Relaxed surfaces of Pt4Ge3Te4Si (R3)

Miller indices refer to the conventional cell with roughly a = 8.8 Å, c = 10.8 Å. A slab's termination, or an adsorbate's site, needn't be the most stable one. Unless it was free, the lattice is the bulk crystal's, which may come from another functional.

A (10-11) slab (6 Ge, 8 Pt, 2 Si and 8 Te atoms), relaxed in r2SCAN+rVV10 with the first 12 atoms held:
24
Lattice="6.2485 0 0 -0.028 6.2484 0 0 0 25.159" pbc="T T F"
Te 0.753 0.783 10.24
Si 3.845 2.393 10.279
Pt 6.073 3.206 10.915
Pt 3.215 0.161 11.089
Te 2.33 3.901 11.781
Ge 5.444 5.502 11.769
Ge 2.348 0.787 13.382
Te 5.441 2.368 13.378
Pt 0.043 6.178 14.047
Pt 3.014 3.047 14.292
Ge 0.715 3.904 14.908
Te 3.849 5.513 14.918
Te 5.207 2.251 7.026
Ge 1.978 0.86 7.406
Pt 6.087 6.123 7.922
Pt 2.897 2.965 8.174
Ge 0.551 3.825 8.574
Te 3.697 5.442 8.57
Te 0.527 0.853 16.602
Si 3.616 2.476 16.591
Pt 5.871 3.279 17.054
Pt 2.947 0.244 17.206
Ge 4.991 5.42 17.75
Te 2.03 4.021 18.079

A (10-11) slab (6 Ge, 8 Pt, 2 Si and 8 Te atoms), relaxed in r2SCAN+rVV10 with the first 12 atoms held:
24
Lattice="6.2485 0 0 -0.028 6.2484 0 0 0 25.1857" pbc="T T F"
Ge 2.376 0.759 10.271
Te 5.469 2.34 10.268
Pt 0.071 6.15 10.937
Pt 3.042 3.019 11.182
Ge 0.743 3.876 11.797
Te 3.877 5.485 11.807
Te 0.753 0.783 13.378
Si 3.845 2.393 13.417
Pt 6.073 3.206 14.053
Pt 3.215 0.161 14.227
Te 2.33 3.901 14.918
Ge 5.444 5.502 14.907
Te 1.078 0.883 6.99
Si 4.351 2.272 7.708
Pt 0.17 3.241 7.86
Pt 3.422 0.191 8.081
Ge 5.699 5.54 8.522
Te 2.561 3.959 8.557
Ge 2.53 0.735 16.61
Te 5.62 2.335 16.624
Pt 0.192 6.133 17.081
Pt 3.23 3.038 17.259
Ge 1.115 4.02 17.761
Te 4.105 5.424 18.172

A (21-31) slab (12 Ge, 16 Pt, 4 Si and 16 Te atoms), relaxed in r2SCAN+rVV10 with the first 20 atoms held:
48
Lattice="6.2485 0 0 0.0839 13.9967 0 0 0 24.7744" pbc="T T F"
Pt 0.175 4.139 10.4
Pt 3.089 11.329 10.393
Te 3.919 5.225 10.631
Te 2.4 8.751 10.657
Te 0.78 0.369 11.332
Te 5.551 10.851 11.33
Pt 3.207 1.491 11.527
Pt 6.206 8.274 11.643
Ge 5.505 2.427 12.014
Ge 0.805 5.935 12.066
Ge 3.928 8.066 12.709
Si 2.46 11.61 12.75
Pt 3.061 5.737 13.182
Pt 0.231 12.544 13.19
Te 2.372 3.16 13.447
Te 3.974 13.63 13.421
Te 5.523 5.259 14.12
Te 0.836 8.775 14.122
Pt 3.263 9.897 14.316
Pt 6.178 2.682 14.432
Ge 3.332 5.155 7.161
Te 2.191 0.358 7.635
Te 3.989 10.922 7.712
Pt 2.982 2.881 7.885
Si 2.312 8.995 7.883
Pt 0.147 9.811 7.927
Te 5.598 2.518 8.249
Te 0.757 5.804 8.324
Pt 3.213 7.008 8.768
Pt 6.205 13.972 8.93
Ge 5.529 7.917 9.208
Ge 0.872 11.728 9.346
Ge 3.879 13.736 9.778
Si 2.388 3.196 10.084
Ge 5.551 10.852 14.707
Ge 0.701 0.271 14.978
Ge 3.941 2.279 15.42
Si 2.417 6.094 15.521
Pt 3.024 0.032 15.835
Pt 0.192 7.005 15.96
Te 3.883 8.152 16.367
Te 2.559 11.49 16.538
Pt 3.131 4.244 16.773
Ge 5.391 5.047 17.005
Pt 6.222 11.134 16.992
Te 0.836 3.017 17.054
Te 5.429 13.659 17.131
Ge 0.236 8.84 17.582

A (11-20) slab (9 Ge, 12 Pt, 3 Si and 12 Te atoms), relaxed in r2SCAN+rVV10 with the first 14 atoms held:
36
Lattice="6.2485 0 0 0.0559 8.8562 0 0 0 27.5075" pbc="T T F"
Te 5.523 6.637 11.538
Te 2.372 4.432 11.561
Te 3.891 1.077 12.647
Pt 6.178 4.289 12.647
Si 2.432 7.805 12.647
Pt 0.203 8.83 12.77
Ge 3.9 4.427 13.724
Ge 0.777 2.203 13.784
Pt 3.235 6.671 14.672
Te 0.808 5.546 14.841
Ge 5.533 7.713 14.841
Pt 3.033 2.367 14.907
Te 5.496 2.208 15.947
Te 2.344 0.004 15.969
Te 0.51 2.208 6.95
Te 3.794 5.452 7.961
Pt 6.135 0.01 8.403
Si 2.191 3.488 8.521
Pt 0.057 4.487 8.484
Ge 0.738 6.711 9.33
Ge 3.946 8.841 9.254
Pt 3.204 2.215 10.286
Ge 5.477 3.279 10.45
Pt 3.03 6.808 10.433
Te 0.821 1.111 10.489
Si 2.378 3.375 17.019
Te 3.956 5.497 16.97
Pt 6.18 8.712 17.144
Pt 0.174 4.428 17.168
Ge 0.83 6.64 18.233
Ge 3.861 8.792 18.167
Pt 3.046 2.19 18.934
Ge 5.297 3.172 19.012
Pt 3.069 6.632 19.08
Te 0.665 1.113 19.55
Te 3.441 4.446 20.553

A (01-12) slab (9 Ge, 12 Pt, 3 Si and 12 Te atoms), relaxed in r2SCAN+rVV10 with the first 14 atoms held:
36
Lattice="6.2485 0 0 0 8.8169 0 0 0 27.5852" pbc="T T F"
Te 5.413 2.195 11.599
Te 2.302 4.408 11.558
Pt 2.986 2.026 12.725
Ge 5.416 5.546 12.685
Te 0.697 7.709 12.69
Pt 3.159 6.668 12.848
Ge 0.687 2.194 13.766
Si 3.789 0 13.858
Pt 0.015 4.408 14.771
Pt 6.017 0.123 14.883
Te 3.821 3.322 14.914
Ge 2.292 5.485 14.909
Te 2.274 0 15.986
Te 5.385 6.603 16.027
Te 3.372 8.782 7.003
Te 0.597 3.34 7.95
Ge 5.222 1.275 8.484
Pt 3.04 2.374 8.542
Pt 3.001 6.527 8.486
Ge 0.729 6.592 9.29
Si 3.753 4.463 9.424
Pt 0.034 8.8 10.342
Pt 6.015 4.538 10.368
Ge 2.289 1.081 10.492
Te 3.882 7.734 10.541
Ge 5.367 1.122 17.103
Te 0.705 3.295 17.06
Pt 2.918 6.424 17.241
Pt 3.127 2.279 17.268
Si 3.801 4.427 18.194
Ge 0.568 6.522 18.257
Ge 2.057 0.959 19.114
Pt 5.879 4.362 19.127
Pt 6.097 8.729 19.095
Te 3.679 7.71 19.663
Te 0.164 2.222 20.65
